Relaxed structures: P-43m Cu3TaSe4(110) on P63/mmc LiO(11-20)

1 cell of Cu3TaSe4(110) on 1 of LiO(11-20), with [001] along [1-100]; the film is strained by −4.4% and −4.8% in the plane and +3.8% along its normal. The learned potential PET-MAD placed the film on the substrate, for up to three pairs of terminations. DFT then relaxed up to 6 Å on each side of the interface, with the rest of the substrate held and the rest of the film rigid, and the same atoms of each slab alone.

The interface (15 Cu, 44 Li, 44 O, 20 Se and 5 Ta atoms), relaxed in r2SCAN+rVV10:
128
Lattice="5.3701 0 0 0 7.5624 0 0 0 51.2" pbc="T T F"
Li 3.24 1.89 6.731
Li 2.137 5.669 6.732
O 1.577 1.129 6.782
O 1.579 2.653 6.777
O 3.803 4.911 6.779
O 3.799 6.433 6.773
Li 5.37 0.001 6.939
Li 0.002 3.781 6.942
Li 2.681 0.004 8.247
O 4.364 1.132 8.218
O 4.367 2.649 8.218
Li 2.687 3.78 8.249
O 1.013 4.912 8.216
O 1.008 6.43 8.217
Li 0.817 1.892 8.32
Li 4.557 5.673 8.319
O 1.757 1.125 9.838
Li 3.542 1.89 9.819
O 1.758 2.655 9.837
O 3.617 4.906 9.836
Li 1.828 5.672 9.819
O 3.615 6.437 9.836
Li 5.367 0.002 9.882
Li 5.37 3.781 9.882
Li 2.685 0 11.366
O 4.475 1.121 11.366
Li 0.895 1.891 11.366
O 4.475 2.66 11.366
Li 2.685 3.781 11.366
O 0.895 4.902 11.366
Li 4.475 5.672 11.366
O 0.895 6.441 11.366
Li 0 0 12.916
O 1.79 1.121 12.916
Li 3.58 1.891 12.916
O 1.79 2.66 12.916
Li 0 3.781 12.916
O 3.58 4.902 12.916
Li 1.79 5.672 12.916
O 3.58 6.441 12.916
Li 2.685 0 14.467
O 4.475 1.121 14.467
Li 0.895 1.891 14.467
O 4.475 2.66 14.467
Li 2.685 3.781 14.467
O 0.895 4.902 14.467
Li 4.475 5.672 14.467
O 0.895 6.441 14.467
Li 0 0 16.017
O 1.79 1.121 16.017
Li 3.58 1.891 16.017
O 1.79 2.66 16.017
Li 0 3.781 16.017
O 3.58 4.902 16.017
Li 1.79 5.672 16.017
O 3.58 6.441 16.017
Li 2.685 0 17.567
O 4.475 1.121 17.567
Li 0.895 1.891 17.567
O 4.475 2.66 17.567
Li 2.685 3.781 17.567
O 0.895 4.902 17.567
Li 4.475 5.672 17.567
O 0.895 6.441 17.567
Li 5.353 0.013 19.1
O 1.768 1.127 19.067
Li 3.541 1.889 19.101
O 1.765 2.658 19.059
Li 5.351 3.782 19.105
O 3.605 4.913 19.121
O 3.607 6.439 19.146
Li 1.806 5.682 19.155
Li 0.824 1.906 20.566
Li 2.663 0.044 20.722
O 4.403 1.138 20.66
O 4.386 2.661 20.662
Li 2.652 3.765 20.664
Li 4.523 5.667 20.705
O 0.959 4.905 20.757
O 0.971 6.429 20.779
O 1.629 2.667 22.044
Li 0.038 0.11 22.073
O 1.678 1.151 22.059
Li 5.33 3.687 22.131
Li 3.301 1.986 22.161
O 3.721 4.911 22.226
Li 2.005 5.552 22.29
O 3.712 6.451 22.323
Cu 3.354 7.337 24.008
Se 4.756 1.722 24.092
Se 1.953 7.138 25.909
Ta 3.289 1.653 26.018
Se 1.916 3.623 26.043
Cu 0.631 1.605 26.131
Cu 3.17 7.269 28.037
Se 4.631 1.597 28.072
Cu 3.177 3.509 28.082
Se 4.654 5.395 28.096
Se 1.884 3.399 30.124
Cu 0.576 5.397 30.124
Ta 3.279 5.404 30.124
Se 1.874 7.402 30.126
Se 4.644 1.623 32.215
Cu 3.172 3.514 32.189
Se 4.644 5.403 32.156
Cu 3.174 7.294 32.185
Cu 0.576 1.616 34.248
Ta 3.279 1.623 34.248
Se 1.874 3.621 34.25
Se 1.884 7.18 34.247
Se 4.644 1.622 36.279
Cu 3.174 3.513 36.308
Se 4.644 5.404 36.339
Cu 3.172 7.295 36.312
Se 1.884 3.399 38.37
Cu 0.576 5.397 38.371
Ta 3.279 5.404 38.371
Se 1.874 7.402 38.373
Se 4.642 5.401 40.395
Cu 3.22 7.336 40.387
Se 4.634 1.681 40.523
Cu 3.096 3.546 40.474
Se 1.861 7.131 42.365
Ta 3.258 1.639 42.549
Cu 0.571 1.605 42.551
Se 1.888 3.621 42.569
Cu 3.495 7.063 44.013
Se 4.642 1.416 44.586

The strained slab of P-43m Cu3TaSe4(110) alone (15 Cu, 20 Se and 5 Ta atoms), relaxed in r2SCAN+rVV10:
40
Lattice="5.3701 0 0 0 7.5624 0 0 0 34.56" pbc="T T F"
Se 4.507 1.458 6.952
Cu 3.318 7.117 7.484
Cu 0.456 1.634 8.966
Ta 3.148 1.659 9.003
Se 1.785 3.643 8.966
Se 1.737 7.16 9.174
Se 4.546 1.711 11.02
Cu 3.015 3.565 11.052
Se 4.526 5.442 11.129
Cu 3.113 7.381 11.142
Se 1.768 3.433 13.156
Cu 0.459 5.431 13.156
Ta 3.162 5.437 13.156
Se 1.757 7.436 13.158
Se 4.527 1.656 15.247
Cu 3.055 3.547 15.221
Se 4.528 5.436 15.188
Cu 3.057 7.328 15.217
Cu 0.459 1.65 17.28
Ta 3.162 1.656 17.28
Se 1.757 3.655 17.282
Se 1.768 7.214 17.279
Se 4.528 1.655 19.312
Cu 3.057 3.547 19.34
Cu 3.055 7.329 19.344
Se 4.527 5.438 19.371
Se 1.768 3.433 21.403
Cu 0.459 5.431 21.403
Ta 3.162 5.437 21.403
Se 1.757 7.436 21.405
Se 4.525 5.435 23.427
Cu 3.104 7.37 23.419
Cu 2.979 3.579 23.506
Se 4.517 1.715 23.555
Se 1.744 7.165 25.397
Cu 0.454 1.639 25.583
Ta 3.141 1.673 25.581
Se 1.771 3.655 25.601
Cu 3.378 7.097 27.045
Se 4.525 1.45 27.618
